Relaxed structures: HgInGa4Se8

In HgInGa4Se8, every Se atom was replaced by S or Te. Each began in the structure of HgInGa4Se8, and the atoms and the lattice relaxed within its symmetry.

HgInGa4Se8 (P-42m), relaxed in BEEF-vdW (VASP):
{"group": "P-42m", "cell": {"a": 5.714, "c": 12.089}, "sites": [["Ga", "4m", 0, 0.5, 0.2506], ["Hg", "1a", 0, 0, 0], ["In", "1b", 0.5, 0.5, 0.5], ["Se", "4n", 0.2242, 0.2242, 0.3764], ["Se", "4n", 0.2777, 0.2777, 0.8689]]}

HgInGa4S8 (P-42m), relaxed in PBEsol (VASP):
{"group": "P-42m", "cell": {"a": 5.196, "c": 11.79}, "sites": [["Ga", "4m", 0, 0.5, 0.2405], ["Hg", "1a", 0, 0, 0], ["In", "1b", 0.5, 0.5, 0.5], ["S", "4n", 0.22, 0.22, 0.3569], ["S", "4n", 0.2814, 0.2814, 0.8753]]}

HgInGa4S8 (P-42m), relaxed in BEEF-vdW (VASP):
{"group": "P-42m", "cell": {"a": 5.299, "c": 12.272}, "sites": [["Ga", "4m", 0, 0.5, 0.2417], ["Hg", "1a", 0, 0, 0], ["In", "1b", 0.5, 0.5, 0.5], ["S", "4n", 0.2243, 0.2243, 0.3544], ["S", "4n", 0.2768, 0.2768, 0.8703]]}

HgInGa4Te8 (P-42m), relaxed in PBEsol (VASP):
{"group": "P-42m", "cell": {"a": 6.024, "c": 12.106}, "sites": [["Ga", "4m", 0, 0.5, 0.2478], ["Hg", "1a", 0, 0, 0], ["In", "1b", 0.5, 0.5, 0.5], ["Te", "4n", 0.2125, 0.2125, 0.382], ["Te", "4n", 0.2838, 0.2838, 0.8815]]}

HgInGa4Te8 (P-42m), relaxed in BEEF-vdW (VASP):
{"group": "P-42m", "cell": {"a": 6.218, "c": 12.614}, "sites": [["Ga", "4m", 0, 0.5, 0.2493], ["Hg", "1a", 0, 0, 0], ["In", "1b", 0.5, 0.5, 0.5], ["Te", "4n", 0.22, 0.22, 0.3801], ["Te", "4n", 0.2787, 0.2787, 0.876]]}

HgInGa4S8 (P-42m), held on the lattice of HgInGa4Se8, relaxed in r2SCAN (VASP):
{"group": "P-42m", "cell": {"a": 5.626, "c": 11.809}, "sites": [["Ga", "4m", 0, 0.5, 0.2616], ["Hg", "1a", 0, 0, 0], ["In", "1b", 0.5, 0.5, 0.5], ["S", "4n", 0.2426, 0.2426, 0.3776], ["S", "4n", 0.2504, 0.2504, 0.8427]]}

HgInGa4S8 (P-42m), held on the lattice of HgInGa4Se8, relaxed in PBEsol (VASP):
{"group": "P-42m", "cell": {"a": 5.569, "c": 11.615}, "sites": [["Ga", "4m", 0, 0.5, 0.2548], ["Hg", "1a", 0, 0, 0], ["In", "1b", 0.5, 0.5, 0.5], ["S", "4n", 0.2414, 0.2414, 0.3732], ["S", "4n", 0.2549, 0.2549, 0.8548]]}

HgInGa4S8 (P-42m), held on the lattice of HgInGa4Se8, relaxed in BEEF-vdW (VASP):
{"group": "P-42m", "cell": {"a": 5.716, "c": 12.084}, "sites": [["Ga", "4m", 0, 0.5, 0.2652], ["Hg", "1a", 0, 0, 0], ["In", "1b", 0.5, 0.5, 0.5], ["S", "4n", 0.2416, 0.2416, 0.3805], ["S", "4n", 0.2531, 0.2531, 0.8379]]}
